Relaxed point defects in Pd3Tl2P (Cmcm)

Each is one defect in a periodic cell, named by the atoms that it adds and removes. Nearby atoms may have rearranged, and its site needn't be the most stable one. Unless it was free, the lattice is the bulk crystal's, which may come from another functional.

One interstitial H atom (HP6Pd18Tl12), relaxed in r2SCAN with the lattice free:
37
Lattice="0.0182 -6.3115 5.9302 -6.1276 9.4823 -17.7892 -0.0496 18.9263 -35.5855" pbc="T T T"
P -6.139 23.91 -48.863
Pd -4.717 25.106 -47.378
Pd -6.159 22.371 -44.733
Tl -4.406 21.083 -42.983
P -6.11 20.246 -40.077
Pd -4.692 18.963 -38.57
P -6.145 17.703 -37.089
Tl -2.338 18.118 -37.124
Pd -4.667 18.837 -35.617
Tl -3.733 16.655 -34.056
Pd -1.411 15.672 -32.618
Pd -6.087 15.671 -32.458
Tl -3.776 14.89 -31.097
Tl -2.312 13.541 -28.316
P -6.027 13.95 -28.295
Pd -4.583 12.748 -26.771
P -5.897 11.446 -25.3
Tl -2.176 11.818 -25.256
Pd -1.386 9.535 -23.769
Pd -6.037 9.709 -23.68
Tl -3.672 10.383 -22.288
Pd -6.057 9.493 -20.818
Pd -1.391 9.482 -20.789
Tl -3.685 8.589 -19.291
Pd -6.051 9.248 -17.909
Pd -4.614 6.378 -17.767
Pd -1.375 9.324 -17.714
Pd -0.051 6.565 -17.552
P -6.06 7.555 -16.206
Tl -2.327 7.198 -16.076
Pd -4.665 6.122 -14.808
Tl -2.245 5.363 -13.226
Tl -3.667 3.999 -10.354
Pd -1.266 3.283 -8.881
H -2.238 2.87 -7.466
Pd -1.301 3.186 -6
Tl -2.307 0.928 -4.537
